Relaxed structures from a DFT study of these cases:
- tetrakis(dimethylamido)hafnium adsorbed on a full inhibitor layer of butanethiol (bound by BuSH → C4H9S* + ½ H2; 5.6 per nm²) on bare TiN(100)
- the reaction Hf(NMe2)4 → C8H23HfN4* + H* (by C-H scission, on the surface's metal atoms; Hf(NMe2)4 = tetrakis(dimethylamido)hafnium) at a full inhibitor layer of butanethiol (bound by BuSH → C4H9S* + ½ H2; 5.6 per nm²) on bare TiN(100)
- the reaction [C4H9S]* + Hf(NMe2)4 → NMe2* + [C4H9S]Hf(NMe2)3 (Hf(NMe2)4 = tetrakis(dimethylamido)hafnium) at a full inhibitor layer of butanethiol (bound by BuSH → C4H9S* + ½ H2; 5.6 per nm²) on bare TiN(100)
- tetrakis(dimethylamido)hafnium adsorbed on a full inhibitor layer of butanethiol (bound by BuSH → C4H9S* + ½ H2; 5.6 per nm²), less one molecule per cell, on bare TiN(100)
- the reaction [C4H9S]* + Hf(NMe2)4 → NMe2* + [C4H9S]Hf(NMe2)3 (Hf(NMe2)4 = tetrakis(dimethylamido)hafnium) at a full inhibitor layer of butanethiol (bound by BuSH → C4H9S* + ½ H2; 5.6 per nm²), less one molecule per cell, on bare TiN(100)
- the reaction Hf(NMe2)4 → C8H23HfN4* + H* (by C-H scission, on the surface's metal atoms; Hf(NMe2)4 = tetrakis(dimethylamido)hafnium) at a full inhibitor layer of butanethiol (bound by BuSH → C4H9S* + ½ H2; 5.6 per nm²), less one molecule per cell, on bare TiN(100)

They can include metastable forms and reference structures, such as a clean host or a free molecule. Learned potentials proposed many of the starting structures, and made any amorphous part.

A slab (C44H105HfN84S9Ti80), relaxed in r2SCAN+rVV10 with the first 80 atoms held:
323
Lattice="13.3585 0 0 0 13.3585 0 0 0 32.5" pbc="T T F"
N 0 0 6
N 6.679 0 6
Ti 4.676 0.668 6
Ti 11.355 0.668 6
N 2.672 1.336 6
N 9.351 1.336 6
Ti 0.668 2.004 6
Ti 7.347 2.004 6
N 5.343 2.672 6
N 12.023 2.672 6
Ti 3.34 3.34 6
Ti 10.019 3.34 6
N 1.336 4.008 6
N 8.015 4.008 6
Ti 6.011 4.676 6
Ti 12.691 4.676 6
N 4.008 5.343 6
N 10.687 5.343 6
Ti 2.004 6.011 6
Ti 8.683 6.011 6
N 0 6.679 6
N 6.679 6.679 6
Ti 4.676 7.347 6
Ti 11.355 7.347 6
N 2.672 8.015 6
N 9.351 8.015 6
Ti 0.668 8.683 6
Ti 7.347 8.683 6
N 5.343 9.351 6
N 12.023 9.351 6
Ti 3.34 10.019 6
Ti 10.019 10.019 6
N 1.336 10.687 6
N 8.015 10.687 6
Ti 6.011 11.355 6
Ti 12.691 11.355 6
N 4.008 12.023 6
N 10.687 12.023 6
Ti 2.004 12.691 6
Ti 8.683 12.691 6
Ti 0 0 8.112
Ti 6.679 0 8.112
N 4.676 0.668 8.112
N 11.355 0.668 8.112
Ti 2.672 1.336 8.112
Ti 9.351 1.336 8.112
N 0.668 2.004 8.112
N 7.347 2.004 8.112
Ti 5.343 2.672 8.112
Ti 12.023 2.672 8.112
N 3.34 3.34 8.112
N 10.019 3.34 8.112
Ti 1.336 4.008 8.112
Ti 8.015 4.008 8.112
N 6.011 4.676 8.112
N 12.691 4.676 8.112
Ti 4.008 5.343 8.112
Ti 10.687 5.343 8.112
N 2.004 6.011 8.112
N 8.683 6.011 8.112
Ti 0 6.679 8.112
Ti 6.679 6.679 8.112
N 4.676 7.347 8.112
N 11.355 7.347 8.112
Ti 2.672 8.015 8.112
Ti 9.351 8.015 8.112
N 0.668 8.683 8.112
N 7.347 8.683 8.112
Ti 5.343 9.351 8.112
Ti 12.023 9.351 8.112
N 3.34 10.019 8.112
N 10.019 10.019 8.112
Ti 1.336 10.687 8.112
Ti 8.015 10.687 8.112
N 6.011 11.355 8.112
N 12.691 11.355 8.112
Ti 4.008 12.023 8.112
Ti 10.687 12.023 8.112
N 2.004 12.691 8.112
N 8.683 12.691 8.112
Ti 4.695 0.655 10.212
Ti 11.374 0.672 10.218
N 2.678 1.337 10.233
Ti 0.652 1.997 10.208
Ti 7.364 2.023 10.242
Ti 10.023 3.32 10.248
Ti 5.996 4.662 10.244
Ti 12.7 4.686 10.222
N 10.681 5.346 10.24
Ti 1.981 6.005 10.24
Ti 8.664 6.024 10.211
Ti 4.682 7.335 10.24
Ti 11.338 7.372 10.221
Ti 0.678 8.689 10.224
Ti 7.329 8.678 10.237
Ti 3.332 10 10.232
Ti 10.024 10.034 10.221
Ti 12.677 11.344 10.231
Ti 6.027 11.357 10.223
Ti 2.019 12.666 10.202
Ti 8.675 12.7 10.246
N 6.686 0.013 10.269
N 9.362 1.331 10.279
N 5.342 2.666 10.271
N 12.026 2.681 10.26
Ti 3.339 3.362 10.254
N 1.329 4.001 10.274
N 8.016 4.015 10.277
N 3.993 5.347 10.281
N 6.672 6.668 10.273
N 13.344 6.692 10.265
N 2.674 7.998 10.273
N 9.337 8.032 10.261
N 5.336 9.353 10.269
N 12.025 9.35 10.264
N 1.331 10.686 10.263
N 8.02 10.684 10.269
N 4.019 12.004 10.256
N 10.683 12.037 10.268
N 0.012 13.341 10.261
N 4.622 0.619 12.243
N 11.447 0.695 12.248
Ti 2.692 1.333 12.211
N 0.713 1.936 12.24
Ti 10.678 5.348 12.222
N 8.725 6.055 12.241
N 2.079 12.698 12.223
N 7.419 2.038 12.302
N 5.94 4.641 12.31
N 12.651 4.744 12.289
N 1.907 5.981 12.296
N 11.276 7.341 12.279
N 4.726 7.372 12.276
N 0.718 8.71 12.265
N 7.277 8.652 12.294
N 3.275 9.98 12.293
N 10.078 10.059 12.253
N 12.632 11.329 12.298
N 6.073 11.386 12.255
N 8.622 12.668 12.299
Ti 6.666 0.043 12.367
Ti 9.391 1.333 12.389
Ti 5.344 2.668 12.384
Ti 12.062 2.666 12.373
N 3.324 3.328 12.44
N 10.037 3.346 12.422
Ti 1.274 3.999 12.366
Ti 8.024 4.023 12.392
Ti 3.971 5.335 12.399
Ti 6.692 6.645 12.379
Ti 13.324 6.723 12.367
Ti 2.685 7.982 12.372
Ti 9.328 8.057 12.365
Ti 12.032 9.339 12.375
Ti 5.337 9.368 12.377
Ti 1.332 10.707 12.37
Ti 8.026 10.682 12.371
Ti 4.031 11.98 12.355
Ti 10.686 12.055 12.377
Ti 0.036 13.318 12.366
S 10.29 0.109 14.505
S 6.022 1.486 14.529
S 13.314 2.991 14.53
S 7.677 5.408 14.546
S 3.581 6.692 14.534
S 12.911 8.162 14.546
S 8.925 9.48 14.503
S 4.924 10.793 14.515
S 0.976 12.17 14.492
H 3.871 0.411 14.711
H 12.011 4.966 14.929
H 8.095 12.628 15.021
H 1.368 5.921 15.119
H 2.746 9.958 15.149
H 5.534 4.561 15.247
H 10.701 7.433 15.232
H 6.746 8.665 15.158
H 12.146 11.458 15.216
H 10.395 3.168 15.279
C 4.535 0.935 15.413
H 3.412 2.778 15.374
C 12.304 4.108 15.548
C 8.988 12.868 15.61
C 2.316 6.02 15.66
C 11.657 7.594 15.743
C 7.699 8.827 15.676
C 3.696 10.112 15.673
C 13.11 11.613 15.714
C 6.487 4.741 15.756
H 2.634 5.018 15.961
H 8.061 7.848 15.997
H 4.061 9.127 15.974
H 4.854 0.182 16.137
C 3.784 2.057 16.115
C 11.078 3.391 16.105
H 6.869 3.771 16.084
H 11.994 6.632 16.129
H 0.087 10.641 16.083
H 9.334 11.931 16.052
H 1.942 0.968 16.248
H 8.363 1.476 16.177
H 12.944 4.486 16.349
H 12.674 0.233 16.423
H 11.39 2.42 16.506
H 1.803 7.908 16.53
H 11.085 9.515 16.526
H 7.086 10.706 16.51
H 5.933 6.648 16.564
H 3.044 11.955 16.558
C 8.649 0.542 16.672
H 4.468 2.606 16.771
H 10.064 5.164 16.816
C 12.986 12.627 16.841
C 2.619 1.497 16.926
C 6.299 5.685 16.933
C 2.159 6.931 16.871
C 11.497 8.572 16.899
C 7.522 9.766 16.86
C 3.508 11.018 16.881
H 6.733 12.974 16.924
H 1.431 3.296 16.996
C 10.343 4.173 17.193
H 9.534 0.763 17.281
H 3.145 7.093 17.321
H 12.488 8.798 17.311
H 8.507 10.01 17.276
H 4.491 11.276 17.296
H 0.614 12.786 17.291
H 9.398 3.656 17.401
H 7.272 5.871 17.406
H 4.356 4.953 17.496
H 0.213 6.268 17.481
H 5.658 8.943 17.547
H 11.027 12.003 17.47
C 7.501 0.071 17.56
H 3.007 0.748 17.627
H 9.615 7.796 17.602
H 1.67 10.129 17.555
H 6.538 1.995 17.694
C 1.848 2.561 17.687
C 1.208 6.377 17.925
C 12.008 12.186 17.922
C 5.324 5.141 17.974
C 10.611 8.012 18.007
C 6.652 9.163 17.955
C 2.659 10.366 17.966
H 1.015 2.127 18.248
H 1.528 5.371 18.216
H 3.107 9.405 18.244
H 7.855 12.633 18.224
H 5.68 4.169 18.337
H 12.063 4.863 18.348
H 11.017 7.051 18.339
H 7.073 8.2 18.26
H 12.335 11.227 18.339
C 6.889 1.205 18.365
H 2.493 3.088 18.397
C 11.141 4.294 18.486
H 11.56 0.823 18.636
H 4.768 7.062 18.821
H 11.422 3.306 18.861
H 0.764 8.263 18.907
H 10.105 9.927 18.902
H 6.085 11.032 18.912
H 6.035 0.873 18.96
H 2.058 12.2 18.965
C 11.878 13.215 19.037
H 7.612 1.649 19.052
C 5.138 6.089 19.153
C 1.112 7.26 19.163
C 10.495 8.951 19.201
C 6.524 10.066 19.174
C 2.51 11.234 19.206
H 10.563 4.79 19.268
H 12.835 0.01 19.543
H 8.031 3.897 19.556
H 2.087 7.364 19.647
H 7.506 10.261 19.614
H 6.084 6.263 19.671
H 11.474 9.118 19.66
H 3.485 11.433 19.658
H 3.977 0.67 19.825
H 11.147 12.909 19.788
H 4.424 5.691 19.878
H 0.418 6.841 19.896
H 5.897 9.611 19.945
H 9.658 2.075 20.015
H 9.832 8.545 19.967
H 1.884 10.752 19.961
H 4.122 3.181 20.073
C 7.886 3.986 20.646
H 6.857 4.321 20.807
H 7.281 13.029 20.752
C 4.137 0.595 20.914
H 8.553 4.789 20.997
C 9.479 2.255 21.088
H 4.678 13.024 21.107
C 4.177 2.972 21.154
N 8.14 2.739 21.335
H 3.139 0.5 21.371
N 4.862 1.729 21.432
H 10.242 2.977 21.418
H 3.146 2.965 21.539
H 9.654 1.316 21.62
H 4.69 3.817 21.629
H 8.554 12.127 21.583
H 6.869 11.576 21.671
C 7.51 12.469 21.671
Hf 6.668 1.797 22.394
N 7.302 13.291 22.846
N 6.396 2.868 24.101
H 8.23 3.885 24.108
H 8.661 12.272 24.103
C 7.609 12.596 24.073
H 6.991 11.695 24.194
H 4.463 2.085 24.37
C 7.31 3.822 24.694
H 6.869 4.829 24.744
C 5.152 2.79 24.843
H 4.647 3.767 24.894
H 7.432 13.248 24.929
H 7.58 3.538 25.722
H 5.318 2.456 25.877

A slab (C44H105HfN84S9Ti80), relaxed in r2SCAN+rVV10 with the first 80 atoms held:
323
Lattice="13.3585 0 0 0 13.3585 0 0 0 32.5" pbc="T T F"
N 0 0 6
N 6.679 0 6
Ti 4.676 0.668 6
Ti 11.355 0.668 6
N 2.672 1.336 6
N 9.351 1.336 6
Ti 0.668 2.004 6
Ti 7.347 2.004 6
N 5.343 2.672 6
N 12.023 2.672 6
Ti 3.34 3.34 6
Ti 10.019 3.34 6
N 1.336 4.008 6
N 8.015 4.008 6
Ti 6.011 4.676 6
Ti 12.691 4.676 6
N 4.008 5.343 6
N 10.687 5.343 6
Ti 2.004 6.011 6
Ti 8.683 6.011 6
N 0 6.679 6
N 6.679 6.679 6
Ti 4.676 7.347 6
Ti 11.355 7.347 6
N 2.672 8.015 6
N 9.351 8.015 6
Ti 0.668 8.683 6
Ti 7.347 8.683 6
N 5.343 9.351 6
N 12.023 9.351 6
Ti 3.34 10.019 6
Ti 10.019 10.019 6
N 1.336 10.687 6
N 8.015 10.687 6
Ti 6.011 11.355 6
Ti 12.691 11.355 6
N 4.008 12.023 6
N 10.687 12.023 6
Ti 2.004 12.691 6
Ti 8.683 12.691 6
Ti 0 0 8.112
Ti 6.679 0 8.112
N 4.676 0.668 8.112
N 11.355 0.668 8.112
Ti 2.672 1.336 8.112
Ti 9.351 1.336 8.112
N 0.668 2.004 8.112
N 7.347 2.004 8.112
Ti 5.343 2.672 8.112
Ti 12.023 2.672 8.112
N 3.34 3.34 8.112
N 10.019 3.34 8.112
Ti 1.336 4.008 8.112
Ti 8.015 4.008 8.112
N 6.011 4.676 8.112
N 12.691 4.676 8.112
Ti 4.008 5.343 8.112
Ti 10.687 5.343 8.112
N 2.004 6.011 8.112
N 8.683 6.011 8.112
Ti 0 6.679 8.112
Ti 6.679 6.679 8.112
N 4.676 7.347 8.112
N 11.355 7.347 8.112
Ti 2.672 8.015 8.112
Ti 9.351 8.015 8.112
N 0.668 8.683 8.112
N 7.347 8.683 8.112
Ti 5.343 9.351 8.112
Ti 12.023 9.351 8.112
N 3.34 10.019 8.112
N 10.019 10.019 8.112
Ti 1.336 10.687 8.112
Ti 8.015 10.687 8.112
N 6.011 11.355 8.112
N 12.691 11.355 8.112
Ti 4.008 12.023 8.112
Ti 10.687 12.023 8.112
N 2.004 12.691 8.112
N 8.683 12.691 8.112
Ti 4.695 0.656 10.212
Ti 11.374 0.671 10.219
N 2.677 1.336 10.233
Ti 0.653 1.998 10.208
Ti 7.362 2.022 10.243
Ti 10.023 3.321 10.247
Ti 5.997 4.662 10.244
Ti 12.7 4.685 10.222
N 10.681 5.346 10.24
Ti 1.982 6.005 10.24
Ti 8.664 6.024 10.211
Ti 4.681 7.335 10.241
Ti 11.338 7.372 10.221
Ti 0.677 8.689 10.226
Ti 7.329 8.678 10.236
Ti 3.332 10.001 10.232
Ti 10.024 10.033 10.222
Ti 12.678 11.345 10.231
Ti 6.027 11.358 10.224
Ti 2.018 12.666 10.203
Ti 8.675 12.701 10.245
N 6.686 0.012 10.268
N 9.361 1.332 10.279
N 5.342 2.667 10.272
N 12.025 2.68 10.261
Ti 3.339 3.361 10.255
N 1.329 4.002 10.274
N 8.016 4.014 10.277
N 3.994 5.346 10.281
N 6.671 6.669 10.273
N 13.344 6.691 10.266
N 2.672 8 10.273
N 9.337 8.031 10.262
N 5.336 9.352 10.269
N 12.024 9.351 10.264
N 1.331 10.684 10.264
N 8.019 10.685 10.268
N 4.018 12.005 10.256
N 10.684 12.035 10.268
N 0.012 13.342 10.261
N 4.623 0.62 12.244
N 11.447 0.695 12.247
Ti 2.691 1.334 12.212
N 0.713 1.936 12.241
Ti 10.678 5.347 12.222
N 8.724 6.055 12.242
N 2.078 12.699 12.225
N 7.419 2.038 12.302
N 5.942 4.642 12.311
N 12.651 4.743 12.289
N 1.908 5.982 12.296
N 11.277 7.341 12.279
N 4.725 7.372 12.278
N 0.717 8.709 12.268
N 7.277 8.653 12.295
N 3.275 9.98 12.293
N 10.076 10.058 12.255
N 12.632 11.329 12.298
N 6.072 11.386 12.258
N 8.621 12.669 12.298
Ti 6.666 0.042 12.369
Ti 9.391 1.334 12.388
Ti 5.345 2.667 12.384
Ti 12.063 2.667 12.374
N 3.324 3.328 12.443
N 10.038 3.346 12.423
Ti 1.277 4 12.366
Ti 8.022 4.024 12.394
Ti 3.972 5.335 12.4
Ti 6.692 6.646 12.378
Ti 13.324 6.723 12.368
Ti 2.684 7.982 12.371
Ti 9.328 8.059 12.367
Ti 12.032 9.338 12.376
Ti 5.336 9.368 12.378
Ti 1.332 10.707 12.371
Ti 8.025 10.682 12.372
Ti 4.031 11.98 12.356
Ti 10.686 12.053 12.377
Ti 0.036 13.318 12.367
S 10.293 0.107 14.5
S 6.026 1.482 14.534
S 13.316 2.995 14.533
S 7.675 5.412 14.549
S 3.58 6.689 14.538
S 8.92 9.488 14.508
S 4.92 10.792 14.518
S 0.972 12.169 14.496
S 12.903 8.164 14.553
H 3.867 0.423 14.717
H 12.024 4.974 14.933
H 8.092 12.645 15.04
H 1.367 5.922 15.125
H 10.688 7.453 15.237
H 6.739 8.685 15.174
H 2.743 9.955 15.155
H 12.141 11.463 15.224
H 10.397 3.185 15.275
H 5.532 4.572 15.258
C 4.543 0.928 15.422
H 3.443 2.784 15.419
C 12.31 4.114 15.552
C 8.995 12.876 15.618
C 2.315 6.016 15.666
C 11.646 7.601 15.749
C 7.694 8.843 15.687
C 3.695 10.108 15.678
C 13.106 11.615 15.719
C 6.488 4.746 15.762
H 2.631 5.012 15.963
H 8.054 7.863 16.01
H 4.06 9.122 15.977
H 4.86 0.159 16.131
C 3.811 2.048 16.148
C 11.079 3.401 16.103
H 6.868 3.774 16.086
H 11.973 6.633 16.13
H 0.081 10.642 16.088
H 9.339 11.938 16.059
H 8.4 1.495 16.177
H 1.967 0.959 16.281
H 12.674 0.235 16.43
H 12.95 4.487 16.356
H 11.386 2.427 16.502
H 1.824 7.907 16.539
H 11.093 9.523 16.543
H 7.093 10.728 16.519
H 5.936 6.651 16.58
H 3.044 11.95 16.568
C 8.689 0.563 16.676
H 4.507 2.578 16.807
H 10.063 5.173 16.815
C 12.987 12.629 16.848
C 6.31 5.688 16.943
C 2.162 6.923 16.879
C 11.495 8.574 16.911
C 7.526 9.786 16.87
C 3.506 11.011 16.889
C 2.643 1.493 16.957
H 1.446 3.286 17.004
H 6.75 13.061 16.998
C 10.342 4.181 17.191
H 9.592 0.782 17.259
H 3.146 7.068 17.34
H 12.487 8.788 17.327
H 8.513 10.025 17.284
H 4.488 11.265 17.308
H 0.616 12.787 17.295
H 9.397 3.663 17.397
H 7.287 5.878 17.408
H 4.376 4.946 17.524
H 0.195 6.304 17.469
H 11.027 12.008 17.483
C 7.563 0.121 17.602
H 9.603 7.812 17.604
H 5.659 8.975 17.566
H 1.663 10.126 17.554
H 3.028 0.749 17.667
C 1.869 2.565 17.706
H 6.678 2.077 17.789
C 1.19 6.38 17.921
C 12.011 12.189 17.932
C 5.349 5.135 17.992
C 10.6 8.015 18.013
C 6.656 9.19 17.969
C 2.653 10.355 17.968
H 1.482 5.361 18.198
H 3.096 9.39 18.241
H 7.914 12.664 18.246
H 1.04 2.135 18.276
H 5.713 4.162 18.345
H 10.997 7.048 18.34
H 7.073 8.225 18.275
H 12.338 11.228 18.347
C 7.04 1.276 18.44
H 2.513 3.107 18.405
H 12.055 4.882 18.352
C 11.137 4.304 18.486
H 11.567 0.826 18.65
H 11.427 3.317 18.856
H 4.786 7.045 18.862
H 0.788 8.262 18.929
H 10.111 9.929 18.921
H 6.108 11.068 18.923
H 2.065 12.187 18.978
C 11.887 13.217 19.048
H 6.216 0.98 19.093
H 7.825 1.693 19.074
C 5.173 6.073 19.18
C 1.109 7.246 19.172
C 10.491 8.946 19.214
C 6.54 10.098 19.186
C 2.507 11.215 19.215
H 10.553 4.792 19.269
H 12.848 0.012 19.549
H 7.525 10.286 19.621
H 8.051 3.934 19.677
H 6.128 6.254 19.682
H 2.085 7.318 19.661
H 11.469 9.1 19.677
H 3.481 11.4 19.673
H 4.192 0.482 19.814
H 11.16 12.911 19.804
H 4.478 5.661 19.916
H 0.401 6.834 19.894
H 4.236 3.006 19.997
H 9.82 8.54 19.975
H 5.912 9.651 19.961
H 1.872 10.733 19.962
H 9.758 2.159 20.171
C 7.9 4.013 20.768
H 7.497 13.047 20.83
C 4.296 0.444 20.912
H 6.86 4.316 20.928
C 4.238 2.826 21.085
H 8.541 4.834 21.127
C 9.547 2.337 21.238
H 4.859 12.899 21.161
H 3.279 0.326 21.319
N 4.953 1.618 21.435
H 3.187 2.786 21.411
N 8.185 2.772 21.453
H 10.273 3.09 21.583
H 4.691 3.7 21.565
H 7.079 11.569 21.707
H 8.752 12.167 21.713
H 9.744 1.409 21.779
C 7.696 12.479 21.752
Hf 6.723 1.76 22.457
N 7.405 13.276 22.927
N 6.344 2.824 24.147
H 8.096 3.973 24.176
H 7.049 11.653 24.232
H 8.711 12.263 24.243
C 7.657 12.567 24.158
H 4.472 1.898 24.381
C 7.175 3.845 24.749
H 6.659 4.817 24.786
C 5.097 2.654 24.866
H 4.518 3.59 24.904
H 7.419 13.203 25.012
H 7.45 3.587 25.783
H 5.267 2.334 25.905
